Relaxed structures: amorphous Ti0.9Al0.1O1.42N0.35 on GaN

The learned potential PET-MAD made the insulator by melting and quenching. DFT then relaxed each cell, the stacks only partly.

A periodic stack with two interfaces, and hydrogen caps where the channel is cut (Al4Ga120H18N136O65Ti37), relaxed in r2SCAN:
380
Lattice="9.5674 5.5237 0 -9.5674 5.5237 0 0 0 43.746" pbc="T T T"
Ga -6.375 5.537 0.004
Ga 3.205 5.502 0.043
Ga -1.569 8.231 0.002
Ga 1.608 2.715 0.062
Ga -4.773 2.759 0.093
Ga 6.386 5.499 0.144
Ga 0.026 11.021 0.066
N -3.168 1.837 0.648
N -1.589 4.559 0.593
N 0.056 7.302 0.574
N -3.207 7.374 0.588
N 1.605 10.094 0.648
N 0.003 1.804 0.682
N -4.775 4.604 0.671
N 1.627 4.564 0.657
N 4.797 4.566 0.669
N -6.36 7.354 0.674
N 3.206 7.35 0.683
N -1.567 10.083 0.652
Ga -3.182 1.849 2.606
Ga -0.001 1.839 2.61
Ga -4.784 4.61 2.599
Ga -1.595 4.597 2.562
Ga 1.598 4.6 2.596
Ga 4.779 4.588 2.601
Ga -6.369 7.367 2.596
Ga -3.202 7.371 2.556
Ga 0.014 7.353 2.558
Ga 3.187 7.365 2.61
Ga -1.586 10.117 2.607
Ga 1.6 10.121 2.593
N 0 0 3.237
N -4.784 2.762 3.237
N -1.595 2.762 3.237
N 1.595 2.762 3.237
N 4.784 2.762 3.237
N -6.378 5.524 3.237
N -3.189 5.524 3.237
N 0 5.524 3.237
N 3.189 5.524 3.237
N 6.378 5.524 3.237
N -1.595 8.286 3.237
N 1.595 8.286 3.237
Ga 0 0 5.194
Ga -4.784 2.762 5.194
Ga -1.595 2.762 5.194
Ga 1.595 2.762 5.194
Ga 4.784 2.762 5.194
Ga -6.378 5.524 5.194
Ga -3.189 5.524 5.194
Ga 0 5.524 5.194
Ga 3.189 5.524 5.194
Ga 6.378 5.524 5.194
Ga -1.595 8.286 5.194
Ga 1.595 8.286 5.194
N -3.189 1.841 5.835
N 0 1.841 5.835
N 3.189 1.841 5.835
N -7.973 4.603 5.835
N -4.784 4.603 5.835
N -1.595 4.603 5.835
N 1.595 4.603 5.835
N 4.784 4.603 5.835
N 7.973 4.603 5.835
N -3.189 7.365 5.835
N 0 7.365 5.835
N 3.189 7.365 5.835
Ga -3.189 1.841 7.792
Ga 0 1.841 7.792
Ga 3.189 1.841 7.792
Ga -7.973 4.603 7.792
Ga -4.784 4.603 7.792
Ga -1.595 4.603 7.792
Ga 1.595 4.603 7.792
Ga 4.784 4.603 7.792
Ga 7.973 4.603 7.792
Ga -3.189 7.365 7.792
Ga 0 7.365 7.792
Ga 3.189 7.365 7.792
N 0 0 8.432
N -4.784 2.762 8.432
N -1.595 2.762 8.432
N 1.595 2.762 8.432
N 4.784 2.762 8.432
N -6.378 5.524 8.432
N -3.189 5.524 8.432
N 0 5.524 8.432
N 3.189 5.524 8.432
N 6.378 5.524 8.432
N -1.595 8.286 8.432
N 1.595 8.286 8.432
Ga 0 0 10.389
Ga -4.784 2.762 10.389
Ga -1.595 2.762 10.389
Ga 1.595 2.762 10.389
Ga 4.784 2.762 10.389
Ga -6.378 5.524 10.389
Ga -3.189 5.524 10.389
Ga 0 5.524 10.389
Ga 3.189 5.524 10.389
Ga 6.378 5.524 10.389
Ga -1.595 8.286 10.389
Ga 1.595 8.286 10.389
N -3.189 1.841 11.029
N 0 1.841 11.029
N 3.189 1.841 11.029
N -7.973 4.603 11.029
N -4.784 4.603 11.029
N -1.595 4.603 11.029
N 1.595 4.603 11.029
N 4.784 4.603 11.029
N 7.973 4.603 11.029
N -3.189 7.365 11.029
N 0 7.365 11.029
N 3.189 7.365 11.029
H -3.189 1.841 12.049
H 0 1.841 12.049
H 3.189 1.841 12.049
H -7.973 4.603 12.049
H -1.595 4.603 12.049
H 4.784 4.603 12.049
H -3.189 7.365 12.049
H 0 7.365 12.049
H 3.189 7.365 12.049
H -3.189 1.841 16.009
H 0 1.841 16.009
H 3.189 1.841 16.009
H -7.973 4.603 16.009
H -1.595 4.603 16.009
H 4.784 4.603 16.009
H -3.189 7.365 16.009
H 0 7.365 16.009
H 3.189 7.365 16.009
N -3.189 1.841 17.029
N 0 1.841 17.029
N 3.189 1.841 17.029
N -7.973 4.603 17.029
N -4.784 4.603 17.029
N -1.595 4.603 17.029
N 1.595 4.603 17.029
N 4.784 4.603 17.029
N 7.973 4.603 17.029
N -3.189 7.365 17.029
N 0 7.365 17.029
N 3.189 7.365 17.029
Ga 0 0 17.669
Ga -4.784 2.762 17.669
Ga -1.595 2.762 17.669
Ga 1.595 2.762 17.669
Ga 4.784 2.762 17.669
Ga -6.378 5.524 17.669
Ga -3.189 5.524 17.669
Ga 0 5.524 17.669
Ga 3.189 5.524 17.669
Ga 6.378 5.524 17.669
Ga -1.595 8.286 17.669
Ga 1.595 8.286 17.669
N 0 0 19.626
N -4.784 2.762 19.626
N -1.595 2.762 19.626
N 1.595 2.762 19.626
N 4.784 2.762 19.626
N -6.378 5.524 19.626
N -3.189 5.524 19.626
N 0 5.524 19.626
N 3.189 5.524 19.626
N 6.378 5.524 19.626
N -1.595 8.286 19.626
N 1.595 8.286 19.626
Ga -3.189 1.841 20.266
Ga 0 1.841 20.266
Ga 3.189 1.841 20.266
Ga -7.973 4.603 20.266
Ga -4.784 4.603 20.266
Ga -1.595 4.603 20.266
Ga 1.595 4.603 20.266
Ga 4.784 4.603 20.266
Ga 7.973 4.603 20.266
Ga -3.189 7.365 20.266
Ga 0 7.365 20.266
Ga 3.189 7.365 20.266
N -3.189 1.841 22.223
N 0 1.841 22.223
N 3.189 1.841 22.223
N -7.973 4.603 22.223
N -4.784 4.603 22.223
N -1.595 4.603 22.223
N 1.595 4.603 22.223
N 4.784 4.603 22.223
N 7.973 4.603 22.223
N -3.189 7.365 22.223
N 0 7.365 22.223
N 3.189 7.365 22.223
Ga 0 0 22.863
Ga -4.784 2.762 22.863
Ga -1.595 2.762 22.863
Ga 1.595 2.762 22.863
Ga 4.784 2.762 22.863
Ga -6.378 5.524 22.863
Ga -3.189 5.524 22.863
Ga 0 5.524 22.863
Ga 3.189 5.524 22.863
Ga 6.378 5.524 22.863
Ga -1.595 8.286 22.863
Ga 1.595 8.286 22.863
N 0 0 24.82
N -4.784 2.762 24.82
N -1.595 2.762 24.82
N 1.595 2.762 24.82
N 4.784 2.762 24.82
N -6.378 5.524 24.82
N -3.189 5.524 24.82
N 0 5.524 24.82
N 3.189 5.524 24.82
N 6.378 5.524 24.82
N -1.595 8.286 24.82
N 1.595 8.286 24.82
Ga -7.978 4.606 25.445
Ga -1.591 4.61 25.443
Ga 4.782 4.612 25.449
Ga -3.188 7.373 25.43
Ga -0.008 7.368 25.443
Ga -3.192 1.845 25.459
Ga -0.004 1.846 25.495
Ga 3.18 1.841 25.497
Ga -4.781 4.602 25.479
Ga 1.592 4.595 25.478
Ga 7.975 4.619 25.456
Ga 3.191 7.365 25.489
N -3.201 7.42 27.347
N -3.213 1.875 27.386
N -7.984 4.616 27.366
N -4.764 4.622 27.448
N 1.571 4.588 27.44
N 4.753 4.642 27.382
N -1.584 4.657 27.372
N 7.972 4.679 27.387
N -0.044 7.395 27.379
N 3.158 1.843 27.5
N -0.035 1.88 27.476
N 3.168 7.374 27.477
Ga -1.656 2.831 28.027
Ga 4.783 2.8 27.99
Ga -3.171 5.591 27.991
Ga -0.002 5.571 28.014
Ga 6.349 5.564 28.028
Ga 1.545 8.307 27.998
Ga -1.625 8.36 27.991
Ga 0.023 0.022 28.083
Ga -4.783 2.783 28.122
Ga -6.388 5.492 28.067
Ga 3.158 5.513 28.062
Ga 1.555 2.759 28.176
O 5.062 2.959 29.798
O -2.061 3.245 29.802
O -6.544 5.014 29.839
O -2.833 5.966 29.776
O 1.23 8.305 29.824
O -1.704 8.709 29.81
O 3.073 5.098 29.902
N 6.26 5.608 29.938
O 0.082 5.654 29.895
O 4.922 8.115 29.94
N -9.354 5.433 29.997
O 1.37 2.724 30.072
Ti -1.645 4.774 30.78
Ti 8.041 4.836 30.766
Ti 1.69 9.98 30.829
Ti -3.219 7.581 30.89
Ti 4.841 4.682 30.955
Ti 6.134 7.308 30.953
Ti 1.815 4.402 31.154
Ti 0.35 7.194 31.155
O -1.453 1.268 31.277
Ti 0.315 1.636 31.41
O -0.157 3.692 31.747
O -1.379 7.051 31.763
O 4.877 6.235 31.995
N 6.025 3.666 32.083
O 3.24 3.751 32.079
O 1.338 5.953 32.115
N -4.462 6.808 32.071
O -8.026 5.872 32.178
N -2.654 4.577 32.279
O 1.396 8.482 32.258
O -0.898 9.758 32.288
O -5.804 4.303 32.773
O -3.054 2.116 32.974
Ti -4.326 5.296 33.12
Ti 4.718 2.784 33.204
Ti -1.573 3.211 33.185
O -0.136 1.942 33.416
Ti -1.625 8.617 33.637
Ti -7.176 5.132 33.783
Al 5.112 6.922 33.806
Ti 1.674 7.456 33.846
O 3.377 6.676 34.021
N -5.978 6.439 34.319
N -0.241 7.583 34.41
O -3.296 7.983 34.369
O 3.772 3.546 34.775
O -1.542 3.619 34.931
O -3.509 5.527 34.864
O 5.406 5.524 34.935
O -8.711 5.691 34.96
N 2.156 8.982 34.955
N -1.417 9.818 35.027
O -4.439 2.819 35.053
O 1.474 5.736 35.113
Ti -0.024 1.766 35.285
Ti 3.281 5.258 35.495
O 1.434 2.862 35.646
Ti 3.144 1.979 35.787
Ti 0.283 9.471 35.787
Ti -3.316 3.985 35.872
Al -3.277 7.121 35.924
O -1.776 1.154 35.983
Ti -0.098 6.27 36.009
Ti 6.716 5.001 36.078
Al 3.519 8.633 36.256
O -1.942 6.219 36.714
O 3.687 6.899 36.749
O -4.963 4.452 36.813
O -4.794 7.027 36.912
O 0.419 7.795 36.94
O -3.188 8.816 36.916
N 3.124 4.48 37.263
N -7.283 6.522 37.267
O -0.106 2.183 37.351
O -0.072 10.4 37.386
O -2.619 3.423 37.534
N 0.215 5.059 37.477
Ti 1.379 3.597 37.733
O 6.121 6.023 37.676
Ti -2.01 1.769 37.777
O 2.489 9.201 37.76
Ti -5.897 5.459 38.143
Ti 0.772 0.703 38.306
Ti 4.13 5.883 38.273
Ti -4.116 8.116 38.5
Ti -1.244 5.553 38.575
Ti 1.321 8.016 38.593
O 4.805 4.147 39.254
O 2.594 6.844 39.25
O -5.42 6.99 39.311
O -2.67 7.299 39.255
O -1.083 1.247 39.426
O -0.204 6.846 39.372
N 1.514 2.981 39.523
O -5.132 4.363 39.524
O -1.235 4.199 39.725
O -7.694 5.778 39.757
O 0.575 9.107 39.862
O 7.576 4.393 40.037
O 4.892 6.497 39.967
Ti -1.251 8.242 40.231
Ti 2.825 1.952 40.758
Ti 0 3.403 40.898
Ti 8.037 5.893 40.994
Ti 3.495 7.237 40.991
Ti 4.895 4.683 41.1
Al 1.57 10.099 41.109
Ti -4.828 4.689 41.246
N 4.32 2.993 41.723
O -1.317 2.243 41.875
O -3.359 5.458 41.907
N -6.446 5.551 41.853
N 3.453 5.708 41.93
O -1.402 7.982 41.939
O 2.017 8.447 41.853
O 0.025 10.79 41.902
O 1.477 2.409 41.991
O -4.856 2.919 41.967
O 0.162 4.804 41.953
O 6.437 5.455 42.025
Ga 4.734 2.75 43.604
Ga -1.566 2.703 43.691
Ga 0.034 5.435 43.685
Ga -3.175 5.522 43.728
Ga 1.656 8.263 43.7

A periodic stack with two interfaces, and hydrogen caps where the channel is cut (Al4Ga120H18N136O65Ti37), relaxed in r2SCAN:
380
Lattice="9.5674 5.5237 0 -9.5674 5.5237 0 0 0 45.72" pbc="T T T"
Ga -1.627 2.724 0.019
Ga 1.589 2.753 0.027
Ga -3.177 5.486 0.02
Ga 0.021 5.493 0.006
Ga 4.775 8.286 0.001
Ga 3.189 5.491 0.069
Ga 6.343 5.476 0.13
Ga 9.543 5.515 0.069
N -0.019 1.834 0.644
N -7.975 4.622 0.637
N -4.808 4.619 0.611
N -1.573 4.567 0.65
N -3.181 7.325 0.639
N 0.027 7.343 0.623
N -6.365 7.367 0.611
N 3.167 7.368 0.592
N 1.582 4.585 0.68
N 4.765 4.563 0.694
N 6.333 7.338 0.679
N -1.608 10.078 0.681
Ga -0.003 1.843 2.597
Ga -7.966 4.607 2.579
Ga -4.792 4.612 2.568
Ga -1.589 4.599 2.595
Ga 1.588 4.6 2.609
Ga 4.779 4.592 2.621
Ga -6.372 7.36 2.567
Ga -3.188 7.361 2.586
Ga 0.007 7.365 2.578
Ga 3.183 7.371 2.572
Ga 6.369 7.366 2.613
Ga -1.593 10.115 2.613
N 0 0 3.237
N -4.784 2.762 3.237
N -1.595 2.762 3.237
N 1.595 2.762 3.237
N 4.784 2.762 3.237
N -6.378 5.524 3.237
N -3.189 5.524 3.237
N 0 5.524 3.237
N 3.189 5.524 3.237
N 6.378 5.524 3.237
N -1.595 8.286 3.237
N 1.595 8.286 3.237
Ga 0 0 5.194
Ga -4.784 2.762 5.194
Ga -1.595 2.762 5.194
Ga 1.595 2.762 5.194
Ga 4.784 2.762 5.194
Ga -6.378 5.524 5.194
Ga -3.189 5.524 5.194
Ga 0 5.524 5.194
Ga 3.189 5.524 5.194
Ga 6.378 5.524 5.194
Ga -1.595 8.286 5.194
Ga 1.595 8.286 5.194
N -3.189 1.841 5.835
N 0 1.841 5.835
N 3.189 1.841 5.835
N -7.973 4.603 5.835
N -4.784 4.603 5.835
N -1.595 4.603 5.835
N 1.595 4.603 5.835
N 4.784 4.603 5.835
N 7.973 4.603 5.835
N -3.189 7.365 5.835
N 0 7.365 5.835
N 3.189 7.365 5.835
Ga -3.189 1.841 7.792
Ga 0 1.841 7.792
Ga 3.189 1.841 7.792
Ga -7.973 4.603 7.792
Ga -4.784 4.603 7.792
Ga -1.595 4.603 7.792
Ga 1.595 4.603 7.792
Ga 4.784 4.603 7.792
Ga 7.973 4.603 7.792
Ga -3.189 7.365 7.792
Ga 0 7.365 7.792
Ga 3.189 7.365 7.792
N 0 0 8.432
N -4.784 2.762 8.432
N -1.595 2.762 8.432
N 1.595 2.762 8.432
N 4.784 2.762 8.432
N -6.378 5.524 8.432
N -3.189 5.524 8.432
N 0 5.524 8.432
N 3.189 5.524 8.432
N 6.378 5.524 8.432
N -1.595 8.286 8.432
N 1.595 8.286 8.432
Ga 0 0 10.389
Ga -4.784 2.762 10.389
Ga -1.595 2.762 10.389
Ga 1.595 2.762 10.389
Ga 4.784 2.762 10.389
Ga -6.378 5.524 10.389
Ga -3.189 5.524 10.389
Ga 0 5.524 10.389
Ga 3.189 5.524 10.389
Ga 6.378 5.524 10.389
Ga -1.595 8.286 10.389
Ga 1.595 8.286 10.389
N -3.189 1.841 11.029
N 0 1.841 11.029
N 3.189 1.841 11.029
N -7.973 4.603 11.029
N -4.784 4.603 11.029
N -1.595 4.603 11.029
N 1.595 4.603 11.029
N 4.784 4.603 11.029
N 7.973 4.603 11.029
N -3.189 7.365 11.029
N 0 7.365 11.029
N 3.189 7.365 11.029
H -3.189 1.841 12.049
H 0 1.841 12.049
H 3.189 1.841 12.049
H -7.973 4.603 12.049
H -1.595 4.603 12.049
H 4.784 4.603 12.049
H -3.189 7.365 12.049
H 0 7.365 12.049
H 3.189 7.365 12.049
H -3.189 1.841 16.009
H 0 1.841 16.009
H 3.189 1.841 16.009
H -7.973 4.603 16.009
H -1.595 4.603 16.009
H 4.784 4.603 16.009
H -3.189 7.365 16.009
H 0 7.365 16.009
H 3.189 7.365 16.009
N -3.189 1.841 17.029
N 0 1.841 17.029
N 3.189 1.841 17.029
N -7.973 4.603 17.029
N -4.784 4.603 17.029
N -1.595 4.603 17.029
N 1.595 4.603 17.029
N 4.784 4.603 17.029
N 7.973 4.603 17.029
N -3.189 7.365 17.029
N 0 7.365 17.029
N 3.189 7.365 17.029
Ga 0 0 17.669
Ga -4.784 2.762 17.669
Ga -1.595 2.762 17.669
Ga 1.595 2.762 17.669
Ga 4.784 2.762 17.669
Ga -6.378 5.524 17.669
Ga -3.189 5.524 17.669
Ga 0 5.524 17.669
Ga 3.189 5.524 17.669
Ga 6.378 5.524 17.669
Ga -1.595 8.286 17.669
Ga 1.595 8.286 17.669
N 0 0 19.626
N -4.784 2.762 19.626
N -1.595 2.762 19.626
N 1.595 2.762 19.626
N 4.784 2.762 19.626
N -6.378 5.524 19.626
N -3.189 5.524 19.626
N 0 5.524 19.626
N 3.189 5.524 19.626
N 6.378 5.524 19.626
N -1.595 8.286 19.626
N 1.595 8.286 19.626
Ga -3.189 1.841 20.266
Ga 0 1.841 20.266
Ga 3.189 1.841 20.266
Ga -7.973 4.603 20.266
Ga -4.784 4.603 20.266
Ga -1.595 4.603 20.266
Ga 1.595 4.603 20.266
Ga 4.784 4.603 20.266
Ga 7.973 4.603 20.266
Ga -3.189 7.365 20.266
Ga 0 7.365 20.266
Ga 3.189 7.365 20.266
N -3.189 1.841 22.223
N 0 1.841 22.223
N 3.189 1.841 22.223
N -7.973 4.603 22.223
N -4.784 4.603 22.223
N -1.595 4.603 22.223
N 1.595 4.603 22.223
N 4.784 4.603 22.223
N 7.973 4.603 22.223
N -3.189 7.365 22.223
N 0 7.365 22.223
N 3.189 7.365 22.223
Ga 0 0 22.863
Ga -4.784 2.762 22.863
Ga -1.595 2.762 22.863
Ga 1.595 2.762 22.863
Ga 4.784 2.762 22.863
Ga -6.378 5.524 22.863
Ga -3.189 5.524 22.863
Ga 0 5.524 22.863
Ga 3.189 5.524 22.863
Ga 6.378 5.524 22.863
Ga -1.595 8.286 22.863
Ga 1.595 8.286 22.863
N 0 0 24.82
N -4.784 2.762 24.82
N -1.595 2.762 24.82
N 1.595 2.762 24.82
N 4.784 2.762 24.82
N -6.378 5.524 24.82
N -3.189 5.524 24.82
N 0 5.524 24.82
N 3.189 5.524 24.82
N 6.378 5.524 24.82
N -1.595 8.286 24.82
N 1.595 8.286 24.82
Ga -3.192 1.848 25.441
Ga 3.186 7.377 25.444
Ga 0.003 1.842 25.491
Ga -7.973 4.605 25.481
Ga -4.782 4.609 25.463
Ga -1.592 4.61 25.454
Ga 1.586 4.605 25.456
Ga 4.782 4.6 25.462
Ga -6.374 7.365 25.466
Ga -3.185 7.369 25.467
Ga 0 7.365 25.478
Ga -1.584 10.125 25.468
N -3.2 1.856 27.37
N -7.968 4.618 27.439
N -4.77 4.629 27.406
N -1.583 4.631 27.381
N 1.589 4.628 27.39
N 4.781 4.615 27.443
N 7.995 4.616 27.421
N -6.35 7.371 27.408
N -3.168 7.393 27.411
N 0 7.377 27.438
N 3.179 7.41 27.374
N 0.015 1.86 27.47
Ga -4.789 2.787 28.026
Ga -1.61 2.791 28.03
Ga -3.171 5.539 28.046
Ga 6.391 5.549 27.968
Ga 3.181 5.575 27.968
Ga 0.018 0.015 28.134
Ga 1.634 2.786 28.066
Ga -6.364 5.534 28.058
Ga -0.006 5.531 28.081
Ga -4.763 8.289 28.065
Ga -1.581 8.304 28.078
Ga 1.588 8.3 28.069
O 6.584 5.668 29.83
O 2.981 5.84 29.801
N -1.941 3.005 29.869
N 2.03 3.029 29.902
O -6.362 5.532 29.923
O -4.599 8.164 29.933
N 4.669 8.303 29.926
N -0.026 5.493 30.027
N -3.148 5.63 29.954
O 1.527 8.242 29.952
O -1.608 8.328 29.974
N 0.019 10.897 30.049
Ti 1.824 4.732 30.714
Ti -3.235 2.196 30.871
Ti -1.545 4.577 30.934
Ti 7.853 4.94 30.893
Ti -3.088 7.218 30.919
Ti 3.366 2.361 31.041
Ti 3.202 7.675 30.963
Ti -4.86 4.808 31.118
Ti -8.142 4.997 31.212
Ti 0.105 7.207 31.177
O -6.407 3.874 31.84
O -3.396 3.771 31.881
O -4.573 6.503 31.887
O 1.576 6.451 31.941
O 7.575 6.537 31.942
N 3.08 3.95 32.037
N -1.505 6.471 32.097
O -7.184 6.571 32.069
O 0.317 9.108 32.054
O -2.735 9.287 32.11
O -0.538 3.495 32.16
O 4.229 6.777 32.198
O 0.343 0.317 32.848
Ti -0.75 1.971 33.086
Ti 3.497 5.36 33.204
Ti 6.524 3.995 33.884
Ti -7.532 6.571 33.929
Ti 0.089 9.667 33.917
Ti -1.476 6.576 34.043
O 4.968 4.834 34.128
O -0.23 7.879 34.247
O 0.911 2.465 34.343
O -3.321 5.306 34.322
O -1.947 2.31 34.356
O 8.057 4.81 34.403
O 2.201 5.3 34.505
O -5.891 6.922 34.476
O -3.072 7.765 34.506
O -8.097 5 34.91
N -0.749 5 34.886
Ti -2.331 3.974 35.068
Al -4.307 6.566 35.064
Ti 0.971 4.226 35.227
O -2.967 3.883 36.709
O -1.226 7.324 36.746
O 6.593 4.043 36.823
O -4.087 6.586 36.829
O 1.287 4.029 36.949
O -6.499 5.872 36.932
Ti -7.947 4.854 36.983
O 1.723 8.607 37.019
O -0.322 10.175 37.095
Ti -2.856 7.926 37.497
Ti 0 8.245 37.693
Ti 7.643 4.933 38.138
Al -5.64 6.813 38.158
Ti -3.339 4.725 38.318
Al 1.79 3.786 38.63
O -4.535 8.199 38.704
O 2.376 2.103 38.792
O -8.21 5.231 38.894
N -1.678 8.778 38.903
N 6.021 5.708 39.029
N -2.1 5.899 39.121
O -1.04 0.929 39.249
O 3.103 4.802 39.157
O -4.873 5.501 39.175
O 0.619 7.317 39.16
N -2.711 3.374 39.41
O 0.295 3.46 39.574
Ti 4.769 4.332 39.593
Ti 0.87 1.209 39.651
Ti -2.674 1.545 39.939
Ti -1.198 4.4 40.174
Ti -1.405 7.305 40.258
Ti 1.571 7.622 40.807
Ti -4.298 5.985 40.969
O -0.444 5.929 41.16
O 5.226 4.068 41.331
O 2.662 8.977 41.254
O 1.039 1.045 41.445
O -5.683 6.882 41.413
O -0.011 8.398 41.404
N -2.771 7.172 41.602
O 2.413 3.471 41.735
O 2.082 6.23 41.74
O -2.934 1.735 41.77
O -1.852 4.216 41.917
O -4.48 4.437 41.919
O 7.818 4.623 42.026
Ti 2.349 1.774 42.521
Ti -3.305 8.877 42.657
Al -3.194 3.441 42.909
Ti -6.211 3.988 42.913
Ti 1.876 4.753 42.895
Ti -1.483 5.979 42.877
Ti 7.565 6.14 43.068
Ti -0.24 9.217 43.05
N -6.577 5.626 43.668
O 0.112 5.444 43.819
N -1.456 8.027 43.789
O 1.52 8.712 43.81
O 1.563 2.822 43.915
O -4.807 3.005 43.867
O -2.814 5.176 43.922
O 9.197 5.461 43.947
O -4.461 8.264 43.872
O -2.005 2.414 43.953
O 3.145 5.216 43.993
O 6.32 5.262 43.988
Ga -6.405 5.559 45.581
Ga -1.596 8.233 45.703
Ga -4.763 8.273 45.689
Ga 1.58 8.317 45.663
